Relaxed point defects in YAlO3 (P63cm)

Each is one defect in a periodic cell, named by the atoms that it adds and removes. Nearby atoms may have rearranged, and its site needn't be the most stable one. Unless it was free, the lattice is the bulk crystal's, which may come from another functional.

O in place of one Y atom (Al18O55Y17, charge -1), loosely relaxed in r2SCAN:
90
Lattice="8.9016 5.1393 0 0 10.2787 0 0 0 11.4764" pbc="T T T"
Y 6.041 10.207 0.093
Y 2.975 11.958 0.269
Y 2.966 8.534 0.355
Y 5.947 13.683 0.436
Y 5.979 6.846 0.457
Y 8.879 11.914 0.458
O 0.227 3.179 0.796
O 1.604 3.328 1.276
O 2.053 6.761 1.317
O 8.538 7.083 1.286
O 1.907 10.294 1.281
O 4.946 11.912 1.302
O 8.052 13.89 1.324
O 4.667 5.042 1.446
O 4.977 8.551 1.466
O 7.609 10.446 1.574
O 6.534 6.324 2.662
O 2.886 1.847 2.94
O 0.074 6.919 3.009
O 2.8 8.63 3.003
O 6.069 13.604 2.971
Al 5.41 5.026 3.053
Al 1.912 6.858 3.138
Al 1.984 10.36 3.12
Al 4.8 12.061 3.125
Al 7.993 13.672 3.107
Al 1.839 3.384 3.247
Al 8.121 6.881 3.179
Al 4.59 8.841 3.163
Al 8.262 10.298 3.159
O 0.137 0.09 3.319
O 0.009 3.437 3.324
O 2.387 5.083 3.336
O 5.352 10.386 3.418
O 5.029 5.168 4.765
O 4.87 8.284 4.816
O 7.957 10.382 4.902
O 7.905 13.649 4.908
O 7.831 6.931 4.976
O 1.884 7.023 4.963
O 2.204 10.348 4.957
O 4.803 12.256 4.958
O 1.929 3.204 5.064
Y 2.927 5.132 5.643
Y 5.855 10.301 5.645
Y 0.058 10.308 5.733
Y 5.936 3.462 6.132
Y 8.862 8.574 6.12
Y 5.904 6.835 6.197
Y 2.96 8.541 6.204
Y 8.874 12.028 6.222
Y 3.042 12.024 6.357
O 7.066 5.143 7.024
O 3.844 6.686 7.034
O 6.786 8.693 7.025
O 6.791 11.895 7.033
O 0.948 1.613 7.143
O 3.944 3.703 7.055
O 1.083 5.127 7.061
O 0.921 8.735 7.082
O 4.162 10.154 7.061
O 5.872 6.779 8.66
O 2.947 8.465 8.746
O 8.761 8.557 8.707
O 3.543 12.017 8.654
O 8.855 12.036 8.652
O 5.988 3.469 8.757
Al 0.58 1.715 8.853
Al 4.066 3.456 8.87
Al 0.965 5.121 8.873
Al 6.853 5.133 8.87
Al 3.928 6.794 8.869
Al 0.997 8.512 8.868
Al 6.869 8.597 8.869
Al 4.142 10.33 8.875
Al 6.923 12.008 8.865
O 8.713 5.144 9.041
O 2.959 5.121 9.073
O 6.032 10.307 9.058
O 1.305 1.584 10.391
O 0.854 5.282 10.616
O 6.769 8.366 10.631
O 4.044 3.387 10.701
O 6.782 5.168 10.732
O 4.04 6.879 10.703
O 1.02 8.467 10.651
O 3.935 10.197 10.667
O 6.99 12.097 10.682
Y 0.062 0.038 11.413
Y 2.864 5.117 11.473

O in place of one Y atom (Al18O55Y17, charge -3), loosely relaxed in r2SCAN:
90
Lattice="8.9016 5.1393 0 0 10.2787 0 0 0 11.4764" pbc="T T T"
Y 2.904 5.121 0.049
Y 6.025 10.339 0.047
Y 8.884 5.196 0.088
Y 2.986 8.605 0.158
Y 2.88 1.776 0.465
Y 0.026 6.801 0.452
Y 6.034 6.903 0.475
Y 5.893 3.441 0.618
O 4.944 8.713 1.234
O 4.807 5.311 1.349
O 2.154 6.85 1.306
O 1.954 10.211 1.314
O 4.936 11.828 1.327
O 2.195 3.618 1.427
O 7.634 10.469 1.547
O 7.94 13.733 1.493
O 7.942 6.486 1.585
O 2.867 1.673 3.017
O 5.411 3.437 2.971
O 0.288 6.778 3.039
O 5.887 7.106 3.013
Al 1.959 3.331 3.128
O 0.063 3.474 3.148
Al 4.836 5.143 3.145
Al 2.148 6.924 3.147
Al 7.719 7.209 3.13
O 3.04 8.557 3.097
Al 4.863 8.63 3.148
Al 8.279 10.304 3.127
Al 2.139 10.197 3.16
Al 4.775 11.998 3.151
Al 8.354 13.567 3.169
O 2.996 5.29 3.398
O 0.417 9.858 3.444
O 5.453 10.299 3.435
O 7.767 13.48 4.817
O 1.984 3.36 4.939
O 7.848 6.929 4.877
O 7.985 10.312 4.877
O 5.108 5.237 4.953
O 1.946 7.058 4.997
O 2.291 10.354 5.026
O 4.816 12.151 5.003
O 4.877 8.387 5.09
Y 0.049 10.257 5.633
Y 2.983 5.223 5.731
Y 5.883 10.288 5.694
Y 0.021 3.426 6.06
Y 5.957 13.696 6.141
Y 2.996 1.781 6.237
Y 8.897 12.02 6.201
Y 5.936 6.795 6.323
Y 2.963 8.653 6.304
O 0.869 1.607 7.046
O 7.202 5.021 6.97
O 1.115 5.156 7.033
O 0.83 8.731 6.996
O 6.873 11.855 7.036
O 3.942 3.637 7.071
O 6.945 8.631 7.115
O 3.71 6.821 7.188
O 4.224 10.362 7.211
O 5.675 6.12 8.507
O 2.913 1.839 8.647
O 0.017 6.965 8.65
O 0.184 3.499 8.71
O 2.612 9.003 8.738
O 5.975 13.597 8.696
Al 7.31 8.903 8.834
Al 0.933 1.753 8.867
Al 4.01 3.392 8.884
Al 6.926 4.954 8.892
Al 1.073 5.159 8.863
Al 4.028 6.412 8.87
Al 0.848 8.679 8.866
Al 3.618 10.436 8.876
Al 7.043 12.047 8.913
O 2.949 4.967 9.052
O 8.78 5.136 9.06
O 6.49 10.375 9.196
O 6.655 7.716 9.939
O 3.972 6.943 10.529
O 1.162 1.627 10.594
O 0.928 5.37 10.592
O 3.977 10.41 10.573
O 4.064 3.317 10.684
O 6.786 5.046 10.743
O 0.931 8.487 10.693
O 7.041 12.257 10.753
O 7.396 8.554 10.998

O in place of one Y atom (Al18O55Y17, charge -5), loosely relaxed in r2SCAN:
90
Lattice="8.9016 5.1393 0 0 10.2787 0 0 0 11.4764" pbc="T T T"
Y 5.951 10.24 0.051
Y 0.015 3.342 0.415
Y 5.997 6.791 0.419
Y 2.913 11.935 0.376
Y 6.01 13.718 0.356
Y 0.021 6.896 0.495
Y 2.916 8.566 0.491
O 5.001 11.895 1.331
O 2.084 3.506 1.364
O 4.823 5.076 1.36
O 2.082 6.67 1.415
O 7.942 6.8 1.424
O 5.031 8.639 1.388
O 7.801 10.242 1.387
O 1.932 10.301 1.407
O 7.907 13.751 1.406
O 5.903 6.778 3.049
O 0.069 3.413 3.052
O 0.03 6.828 3.061
O 2.97 8.524 3.06
O 3 12 3.067
Al 4.932 12.014 3.145
O 5.906 13.676 3.069
Al 1.996 3.372 3.179
Al 4.978 5.086 3.179
Al 1.99 6.829 3.166
Al 7.919 6.837 3.187
Al 4.936 8.466 3.153
Al 7.997 10.233 3.153
Al 1.985 10.289 3.158
Al 7.889 13.701 3.159
O 3.006 5.069 3.398
O 0.004 10.263 3.41
O 5.934 10.269 3.352
O 1.931 6.932 4.931
O 4.89 8.36 4.938
O 8.112 10.223 4.938
O 1.919 3.233 5.01
O 5.14 5.084 5.014
O 7.849 6.953 5.014
O 2.108 10.293 4.967
O 4.877 12.106 4.977
O 7.828 13.597 4.971
Y 2.99 5.092 5.748
Y 5.968 10.213 5.665
Y 8.9 15.416 5.776
Y 0.032 6.826 6.166
Y 2.973 8.522 6.165
Y 3.016 11.938 6.284
Y 5.95 13.627 6.302
Y 0.013 3.465 6.396
Y 5.892 6.847 6.392
O 1.224 5.215 7.031
O 3.773 6.683 7.031
O 0.938 8.658 7.027
O 6.834 8.702 6.964
O 4.184 10.149 6.998
O 6.922 11.717 6.998
O 1.007 1.578 7.208
O 3.862 3.571 7.19
O 7.035 5.049 7.226
O 5.497 7.405 8.634
O 8.613 9.262 8.631
O 2.93 8.613 8.669
O 3.302 11.776 8.656
O 8.876 12.061 8.667
O 5.916 13.26 8.656
O 7.892 6.936 8.845
Al 4.164 3.028 8.885
Al 0.933 5.334 8.928
Al 3.823 6.985 8.928
Al 1.052 8.46 8.93
Al 6.955 8.504 8.888
Al 4.075 10.151 8.857
Al 6.968 11.807 8.856
Al 0.697 1.433 8.979
Al 7.34 5.292 8.984
O 0.189 9.982 9.139
O 5.938 10.25 9.095
O 2.74 5.527 9.159
O 1.235 2.081 10.484
O 6.496 5.107 10.474
O 4.006 3.323 10.608
O 1.255 8.102 10.656
O 3.852 10.19 10.691
O 7.052 12.024 10.689
O 0.806 5.155 10.772
O 4.034 7.013 10.773
O 6.978 8.467 10.763
Y 2.95 5.163 11.42

O in place of one Y atom (Al18O55Y17, charge -2, atomic moments summing to 0.9 μB), loosely relaxed in r2SCAN:
90
Lattice="8.9016 5.1393 0 0 10.2787 0 0 0 11.4764" pbc="T T T"
Y 2.902 5.126 0.034
Y 8.869 5.172 0.082
Y 2.968 8.599 0.063
Y 5.993 10.367 0.08
Y 0.026 6.797 0.449
Y 2.843 1.764 0.458
Y 5.878 3.436 0.604
Y 6 6.891 0.621
O 4.896 8.744 1.184
O 2.17 6.852 1.29
O 1.952 10.17 1.289
O 4.913 11.814 1.296
O 2.191 3.614 1.408
O 4.793 5.313 1.429
O 7.627 10.45 1.543
O 7.905 13.722 1.505
O 8.008 6.483 1.589
O 2.838 1.651 2.997
O 5.341 3.352 2.956
O 0.295 6.777 3.011
O 6.018 7.33 2.96
Al 1.976 3.349 3.119
Al 2.146 6.916 3.137
Al 7.782 7.252 3.111
O 3.04 8.537 3.116
Al 4.854 8.672 3.136
Al 2.135 10.172 3.147
Al 8.291 10.324 3.122
Al 4.722 11.958 3.146
O 0.101 3.509 3.184
Al 4.702 4.963 3.165
Al 8.362 13.553 3.169
O 2.91 5.219 3.402
O 0.426 9.828 3.446
O 5.423 10.321 3.423
O 7.873 6.905 4.847
O 7.755 13.454 4.811
O 2.016 3.331 4.939
O 5.082 5.234 4.895
O 7.967 10.338 4.861
O 1.938 7.027 5.001
O 2.287 10.334 5.034
O 4.783 12.141 5.007
O 4.868 8.399 5.083
Y 0.044 10.234 5.635
Y 5.863 10.299 5.677
Y 2.971 5.207 5.762
Y 0.038 3.42 5.945
Y 5.942 13.679 6.126
Y 2.977 1.764 6.245
Y 5.948 6.801 6.248
Y 8.881 12.008 6.219
Y 2.963 8.622 6.291
O 0.835 1.618 7.031
O 7.151 5.017 6.956
O 1.102 5.129 7.036
O 6.962 8.646 7.031
O 0.835 8.719 6.999
O 3.943 3.624 7.078
O 6.84 11.854 7.063
O 3.775 6.791 7.185
O 4.213 10.337 7.227
O 5.84 6.38 8.546
O 2.882 1.836 8.644
O 0.001 6.961 8.642
O 0.169 3.486 8.749
Al 7.322 8.891 8.71
O 5.962 13.644 8.712
O 2.603 8.972 8.782
Al 0.923 1.75 8.852
Al 4 3.386 8.891
Al 6.917 5.001 8.88
Al 1.082 5.151 8.86
Al 4.123 6.43 8.875
Al 0.827 8.665 8.863
Al 3.579 10.43 8.869
Al 7.037 12.048 8.923
O 2.997 4.995 9.044
O 8.763 5.127 9.04
O 6.566 10.33 9.243
O 6.825 7.93 10.197
O 4.056 6.928 10.546
O 3.984 10.429 10.547
O 1.118 1.628 10.59
O 0.945 5.373 10.586
O 4.048 3.307 10.688
O 0.887 8.467 10.685
O 6.748 5.113 10.752
O 7.018 12.266 10.755
O 7.572 8.51 11.215

O in place of one Y atom (Al18O55Y17, charge -4, atomic moments summing to 0.9 μB), relaxed in r2SCAN:
90
Lattice="8.9016 5.1393 0 0 10.2787 0 0 0 11.4764" pbc="T T T"
Y 6.065 13.682 0.008
Y 8.862 8.388 0.126
Y 2.88 8.595 0.173
Y 5.901 10.226 0.154
Y 5.966 6.738 0.536
Y 2.939 1.708 0.571
Y 8.9 12.008 0.584
O 4.847 4.933 1.324
O 5.087 11.985 1.34
O 1.907 3.584 1.374
O 2.137 6.75 1.385
O 7.995 6.883 1.431
O 4.895 8.612 1.399
O 7.853 10.107 1.388
O 2.033 10.193 1.435
O 7.747 13.659 1.416
O 3.056 1.827 3.003
O 5.882 6.718 2.993
O 0.045 6.8 3.014
Al 4.937 8.465 3.146
Al 1.911 10.177 3.148
Al 7.963 10.233 3.144
Al 2.033 3.414 3.163
Al 4.97 5.036 3.185
Al 1.997 6.766 3.158
Al 7.919 6.775 3.169
Al 4.966 12.07 3.165
Al 7.821 13.678 3.184
O 5.911 3.417 3.254
O 2.95 8.475 3.332
O 5.921 10.28 3.336
O 0.054 3.368 3.361
O 3.039 5.093 3.378
O 8.876 15.326 3.375
O 1.857 6.765 4.95
O 5.049 8.347 4.92
O 2.057 10.397 4.908
O 8.042 10.351 4.922
O 2.076 3.279 4.983
O 7.758 6.805 4.975
O 4.901 12.082 5.032
O 7.863 13.562 5.04
O 5.103 5.098 5.09
Y 5.962 10.229 5.727
Y 0.019 3.388 5.846
Y 2.985 8.517 5.794
Y 3.007 5.089 5.872
Y 0.008 10.241 5.854
Y 0.05 6.823 6.248
Y 3.006 11.931 6.236
Y 5.909 6.835 6.365
Y 5.976 13.627 6.387
O 3.76 6.838 7.015
O 1.128 8.682 6.974
O 7.012 8.689 7.022
O 4.071 10.077 6.97
O 6.927 11.695 7.049
O 0.951 1.698 7.054
O 1.065 4.965 7.11
O 3.886 3.537 7.254
O 7.075 5.095 7.308
O 0.092 7.04 8.564
O 5.669 7.125 8.622
O 3.048 11.731 8.594
O 5.83 13.018 8.811
Al 1.023 1.507 8.892
Al 4.092 2.908 8.912
Al 0.963 5.466 8.88
Al 3.888 6.968 8.906
Al 1.074 8.535 8.903
Al 6.856 8.517 8.914
O 8.158 9.894 8.945
Al 3.96 10.145 8.86
Al 6.989 11.568 8.885
Al 7.453 5.645 8.995
O 8.202 7.253 9.002
O 2.978 8.602 8.953
O 0.309 10.136 8.998
O 2.733 5.598 9.113
O 5.745 10.118 9.056
O 1.42 2.093 10.498
O 6.667 5.21 10.469
O 3.931 3.331 10.595
O 0.789 5.142 10.668
O 1.048 8.153 10.66
O 3.836 10.383 10.723
O 7.124 11.841 10.688
O 4.105 6.936 10.755
O 6.8 8.431 10.778
Y 2.954 5.148 11.433

O in place of one Y atom (Al18O55Y17, charge +2, atomic moments summing to 0.9 μB), relaxed in r2SCAN:
90
Lattice="8.9016 5.1393 0 0 10.2787 0 0 0 11.4764" pbc="T T T"
Y 5.906 10.276 0.023
Y 2.991 5.139 0.057
Y 2.972 1.759 0.271
Y 8.891 12.018 0.339
Y 0.061 3.448 0.37
Y 5.993 3.465 0.357
Y 5.943 6.857 0.405
Y 2.855 8.559 0.4
O 0.034 0.182 0.631
O 8.265 6.384 1.133
O 1.284 10.461 1.067
O 2.083 3.494 1.288
O 7.802 10.266 1.315
O 4.983 11.885 1.299
O 4.93 5.175 1.45
O 2.013 6.633 1.422
O 4.833 8.735 1.397
O 8.014 13.863 1.424
O 6.509 7.317 2.673
O 2.25 8.828 2.703
O 0.098 3.355 2.914
O 2.858 11.81 2.879
O 8.74 12.056 2.996
O 5.977 13.535 3.011
Al 1.999 3.248 3.121
Al 1.66 7.197 3.062
Al 5.391 8.636 3.062
Al 7.968 10.306 3.109
Al 4.948 11.903 3.094
Al 4.876 4.721 3.157
Al 7.823 13.683 3.212
Al 8.082 6.986 3.34
O 6.052 10.339 3.308
Al 1.827 10.394 3.323
O 3.162 4.564 3.411
O 8.886 5.327 3.4
O 4.855 8.425 4.749
O 5.239 5.196 4.831
O 1.932 6.94 4.784
O 8.106 10.243 4.909
O 4.814 12.082 4.895
O 1.816 3.131 4.97
O 7.876 13.629 4.978
O 7.842 7.025 5.08
O 2.089 10.264 5.056
Y 2.972 5.073 5.614
Y 5.938 10.272 5.708
Y 8.882 5.16 5.838
Y 0.013 6.825 6.19
Y 5.912 6.861 6.219
Y 2.979 8.527 6.177
Y 5.933 13.696 6.189
Y 0.009 3.443 6.279
Y 2.973 11.972 6.261
O 3.892 3.586 7.037
O 1.209 5.165 7.045
O 3.857 6.675 7.024
O 6.849 11.846 7.036
O 7.049 5.142 7.125
O 0.919 8.669 7.096
O 6.805 8.72 7.078
O 4.13 10.216 7.06
O 0.901 1.554 7.17
O 5.882 6.885 8.717
O 2.987 8.517 8.696
O 8.882 8.638 8.701
O 8.886 11.942 8.696
O 3.043 12.001 8.716
O 5.922 13.672 8.7
Al 1.029 1.803 8.913
Al 3.979 3.443 8.857
Al 6.822 5.141 8.909
Al 1.011 5.151 8.863
Al 3.944 6.84 8.872
Al 1.031 8.468 8.885
Al 6.896 8.588 8.885
Al 3.97 10.242 8.868
Al 6.911 11.971 8.857
O 8.882 15.404 9.01
O 2.992 5.145 9.103
O 5.919 10.278 9.104
O 1.123 1.991 10.612
O 6.664 5.169 10.647
O 1.067 8.366 10.629
O 4.063 3.336 10.671
O 0.888 5.153 10.678
O 4.01 6.993 10.72
O 6.993 8.445 10.699
O 3.779 10.229 10.674
O 6.982 12.1 10.665

O in place of one Al atom (Al17O55Y18, charge +1, atomic moments summing to 1.8 μB), loosely relaxed in r2SCAN:
90
Lattice="8.9016 5.1393 0 0 10.2787 0 0 0 11.4764" pbc="T T T"
Y 8.881 5.151 0.015
Y 2.97 1.723 0.32
Y 5.936 3.432 0.444
Y 2.95 8.585 0.402
Y 8.9 8.565 0.444
Y 8.898 11.993 0.45
Y 5.928 6.87 0.461
O 1.864 10.335 1.221
O 2.075 3.522 1.318
O 7.968 6.766 1.318
O 7.751 10.277 1.314
O 4.98 11.855 1.343
O 7.987 13.805 1.321
O 4.793 5.151 1.354
O 2.069 6.754 1.353
O 4.97 8.717 1.37
O 5.949 3.434 2.974
O 0.013 3.475 2.961
O 5.926 6.905 2.985
O 2.958 8.516 3.035
O 8.898 11.938 2.968
O 3.243 2.227 3.057
Al 1.937 3.544 3.134
Al 4.972 5.149 3.137
Al 7.853 6.854 3.141
Al 7.95 10.278 3.139
Al 5.052 12.083 3.133
Al 7.837 13.752 3.14
Al 1.862 6.751 3.157
Al 5.123 8.609 3.157
O 2.889 5.177 3.353
O 8.38 5.161 3.414
O 2.035 9.571 3.402
O 6.011 10.282 3.355
O 2.249 10.083 4.707
O 1.907 3.261 4.93
O 5.082 5.139 4.921
O 1.9 6.997 4.949
O 4.865 8.457 4.93
O 4.864 12.097 4.927
O 7.829 7.083 4.957
O 8.09 10.273 4.96
O 7.824 13.484 4.95
Y 8.842 5.132 5.617
Y 2.962 5.131 5.715
Y 5.956 10.278 5.732
Y 2.996 1.749 6.217
Y 0.006 3.425 6.214
Y 0.001 6.852 6.214
Y 5.951 6.859 6.175
Y 5.943 13.702 6.192
Y 3 8.486 6.284
O 0.943 1.517 7.016
O 7.098 5.141 7.035
O 0.928 8.743 7.043
O 4.076 10.276 7.039
O 3.876 3.547 7.058
O 1.171 5.139 7.084
O 3.902 6.674 7.081
O 6.837 8.703 7.08
O 6.83 11.858 7.078
O 2.977 1.72 8.706
O 0.006 3.401 8.691
O 5.939 3.449 8.695
O 5.946 6.842 8.705
O 2.983 8.545 8.707
O 8.9 12.008 8.699
Al 0.979 1.693 8.842
Al 3.97 3.44 8.867
Al 0.999 5.139 8.875
Al 6.924 5.148 8.863
Al 3.985 6.833 8.885
Al 0.969 8.578 8.859
Al 6.923 8.552 8.874
Al 3.967 10.279 8.85
Al 6.924 12.002 8.873
O 2.989 5.139 9.091
O 8.884 5.142 9.082
O 5.925 10.283 9.071
O 1.047 1.842 10.639
O 3.823 10.269 10.639
O 4.054 3.323 10.656
O 0.856 5.142 10.666
O 6.761 5.147 10.672
O 4.038 6.98 10.676
O 1.051 8.447 10.656
O 6.985 8.448 10.669
O 6.984 12.122 10.667
Y 2.975 5.147 11.472
Y 5.935 10.283 11.464

O in place of one Al atom (Al17O55Y18, charge +3), loosely relaxed in r2SCAN:
90
Lattice="8.9016 5.1393 0 0 10.2787 0 0 0 11.4764" pbc="T T T"
Y 2.966 5.131 0.042
Y 8.823 5.115 0.017
Y 8.894 8.549 0.038
Y 5.927 10.276 0.025
Y 5.934 13.685 0.343
Y 5.935 6.848 0.528
Y 8.892 11.968 0.498
Y 2.993 1.748 0.58
O 1.847 3.582 1.311
O 4.806 5.099 1.346
O 2.106 6.841 1.323
O 8.086 6.843 1.314
O 4.854 8.696 1.345
O 7.816 10.118 1.282
O 5.097 11.854 1.335
O 7.951 13.803 1.325
O 1.962 10.005 1.617
O 2.622 9.886 2.836
O 3.22 2.215 2.897
O 5.968 6.911 2.923
O 8.867 11.876 2.905
O 5.923 3.429 3.032
Al 1.987 3.491 3.129
Al 4.952 5.109 3.129
Al 1.814 6.655 3.081
Al 7.847 6.865 3.121
O 3.015 8.637 3.054
Al 5.186 8.601 3.126
O 8.878 8.588 3.121
Al 7.909 10.261 3.115
Al 4.976 12.111 3.133
Al 7.778 13.734 3.128
O 2.894 5.144 3.301
O 8.327 5.154 3.341
O 6.03 10.247 3.312
O 1.903 7.021 4.833
O 1.883 3.32 4.931
O 5.065 5.18 4.905
O 7.831 7.045 4.925
O 4.904 8.439 4.893
O 8.085 10.288 4.943
O 4.892 12.058 4.934
O 7.873 13.498 4.916
O 2.088 10.324 5.008
Y 8.898 5.141 5.658
Y 2.97 5.157 5.724
Y 5.955 10.268 5.739
Y 5.933 3.425 6.108
Y 2.977 8.575 6.112
Y 2.971 1.717 6.179
Y 0.008 3.427 6.19
Y 0.004 6.859 6.203
Y 5.927 6.854 6.208
O 7.067 5.098 7.039
O 0.885 1.585 7.08
O 3.914 3.573 7.056
O 1.146 5.127 7.077
O 3.84 6.756 7.054
O 0.951 8.703 7.063
O 6.881 8.699 7.09
O 4.095 10.237 7.074
O 6.841 11.892 7.076
O 2.976 1.719 8.671
O 5.925 6.819 8.653
O 0.003 6.87 8.701
O 5.914 3.434 8.816
Al 3.985 6.79 8.842
Al 1.025 1.65 8.877
O 0.032 3.402 8.91
Al 3.941 3.411 8.879
Al 6.92 5.144 8.855
Al 1.033 5.162 8.863
Al 6.856 8.543 8.866
Al 0.947 8.576 8.865
O 2.966 8.555 8.909
Al 3.957 10.319 8.875
Al 6.916 11.985 8.874
O 2.99 5.112 9.068
O 8.874 5.13 9.079
O 5.906 10.284 9.08
O 4.12 6.853 10.644
O 6.851 8.396 10.65
O 1.171 1.667 10.704
O 3.951 3.264 10.712
O 6.795 5.184 10.684
O 0.903 5.25 10.65
O 0.957 8.46 10.682
O 3.803 10.386 10.696
O 7.019 12.069 10.672
Y 2.994 8.485 11.462

O in place of one Al atom (Al17O55Y18, charge -1), loosely relaxed in r2SCAN:
90
Lattice="8.9016 5.1393 0 0 10.2787 0 0 0 11.4764" pbc="T T T"
Y 0.02 0.017 0.014
Y 5.923 3.423 0.423
Y 2.935 8.635 0.398
Y 8.882 8.562 0.425
Y 5.911 6.862 0.452
Y 8.9 11.995 0.48
Y 2.949 1.722 0.601
O 1.834 10.279 1.132
O 1.966 3.667 1.294
O 4.778 5.142 1.337
O 7.947 6.761 1.312
O 4.987 8.71 1.346
O 7.754 10.271 1.315
O 5.101 11.83 1.335
O 7.961 13.802 1.318
O 2.074 6.781 1.358
O 3.192 2.187 2.918
O 5.917 3.453 2.981
O 5.9 6.879 2.988
O 8.884 8.575 2.978
O 8.894 11.94 2.976
Al 1.989 3.49 3.117
Al 4.941 5.145 3.134
Al 7.845 6.848 3.135
O 3.046 8.447 3.076
Al 7.924 10.245 3.136
Al 4.926 12.113 3.123
Al 7.808 13.75 3.132
Al 1.881 6.794 3.163
Al 5.047 8.575 3.155
O 2.927 5.194 3.361
O 8.377 5.15 3.41
O 2.596 9.857 3.443
O 5.999 10.217 3.37
O 2.23 10.064 4.85
O 1.883 3.316 4.945
O 5.083 5.134 4.932
O 4.905 12.092 4.941
O 7.818 13.485 4.946
O 1.892 6.988 4.965
O 7.818 7.062 4.961
O 4.866 8.434 4.966
O 8.086 10.274 4.957
Y 8.858 5.123 5.596
Y 2.959 5.132 5.715
Y 5.951 10.268 5.713
Y 2.989 1.73 6.147
Y 0.006 3.418 6.202
Y 5.952 6.846 6.187
Y 8.897 11.989 6.205
Y 5.938 13.692 6.195
Y 3 8.492 6.306
O 0.942 1.52 7.014
O 7.106 5.126 7.041
O 0.92 8.735 7.047
O 3.87 3.538 7.058
O 1.162 5.141 7.076
O 3.899 6.665 7.091
O 6.835 8.697 7.075
O 4.093 10.283 7.061
O 6.83 11.852 7.072
O 2.966 1.724 8.673
O 0.004 3.409 8.674
O 5.925 3.433 8.697
O 5.945 6.837 8.689
O 2.977 8.551 8.708
O 8.892 12.002 8.665
Al 1.002 1.702 8.853
Al 3.945 3.41 8.88
Al 0.986 5.141 8.863
Al 6.928 5.14 8.864
Al 3.977 6.83 8.887
Al 0.959 8.571 8.856
Al 6.923 8.557 8.863
Al 3.962 10.313 8.867
Al 6.926 11.994 8.865
O 2.971 5.128 9.085
O 8.896 5.145 9.078
O 5.945 10.287 9.065
O 1.066 1.875 10.644
O 0.822 5.167 10.642
O 1.03 8.404 10.636
O 6.971 8.434 10.647
O 3.837 10.324 10.645
O 4.01 3.294 10.677
O 6.747 5.145 10.657
O 4.035 6.978 10.661
O 7.006 12.122 10.652
Y 2.949 5.153 11.459
Y 5.927 10.287 11.453

O in place of one Al atom (Al17O55Y18, charge -3), loosely relaxed in r2SCAN:
90
Lattice="8.9016 5.1393 0 0 10.2787 0 0 0 11.4764" pbc="T T T"
Y 8.896 8.563 0.449
Y 5.924 3.446 0.471
Y 5.913 6.881 0.47
Y 8.879 12.001 0.468
Y 3.01 1.756 0.597
Y 2.956 8.586 0.617
O 1.992 3.627 1.275
O 4.766 5.161 1.334
O 1.966 6.649 1.279
O 7.97 6.747 1.279
O 5.11 8.759 1.324
O 7.757 10.266 1.302
O 1.662 10.45 1.252
O 5.128 11.842 1.315
O 7.971 13.836 1.298
O 2.191 9.592 2.336
O 3.23 2.155 2.884
O 8.865 11.964 2.945
O 5.931 3.444 2.969
O 6.013 6.848 2.96
O 3.465 7.722 2.984
O 8.897 8.571 2.953
Al 2.016 3.445 3.123
Al 4.915 5.207 3.134
Al 2.025 6.747 3.117
Al 7.874 6.832 3.131
Al 5.031 8.46 3.143
Al 7.92 10.285 3.128
Al 4.961 12.076 3.134
Al 7.846 13.737 3.137
O 2.929 5.071 3.359
O 8.362 5.144 3.409
O 5.994 10.283 3.362
O 5.079 5.173 4.93
O 1.84 6.932 4.938
O 8.089 10.277 4.947
O 1.876 3.3 4.951
O 7.837 7.078 4.964
O 4.97 8.469 4.976
O 4.914 12.121 4.955
O 7.825 13.481 4.956
O 2.117 10.286 5.121
Y 0.029 10.282 5.595
Y 2.956 5.134 5.724
Y 5.956 10.295 5.714
Y 2.958 8.594 6.075
Y 2.952 11.952 6.143
Y 0.011 3.423 6.199
Y 5.939 3.434 6.178
Y 0.001 6.857 6.213
Y 5.952 6.875 6.205
O 0.895 1.593 7.091
O 3.882 3.571 7.075
O 1.155 5.14 7.093
O 7.087 5.141 7.053
O 3.875 6.726 7.073
O 0.91 8.683 7.083
O 6.861 8.723 7.097
O 4.141 10.266 7.095
O 6.837 11.872 7.094
O 2.972 1.717 8.705
O 0.002 3.439 8.729
O 5.928 3.443 8.704
O 5.933 6.863 8.695
O 2.964 8.578 8.727
O 8.89 11.986 8.719
Al 6.908 5.147 8.848
Al 1.004 1.727 8.876
Al 3.956 3.416 8.871
Al 0.971 5.144 8.875
Al 3.945 6.893 8.872
Al 1.008 8.561 8.874
Al 6.933 8.573 8.876
Al 3.931 10.279 8.889
Al 6.924 12.007 8.878
O 2.962 5.148 9.09
O 8.879 5.145 9.082
O 5.951 10.29 9.099
O 0.813 5.151 10.649
O 6.723 5.154 10.646
O 1.087 1.838 10.668
O 4.025 3.298 10.673
O 4.027 6.999 10.675
O 1.062 8.443 10.673
O 6.988 8.423 10.653
O 3.802 10.296 10.696
O 6.985 12.158 10.658
Y 8.847 5.149 11.414
Y 2.938 5.159 11.438
Y 5.935 10.285 11.44
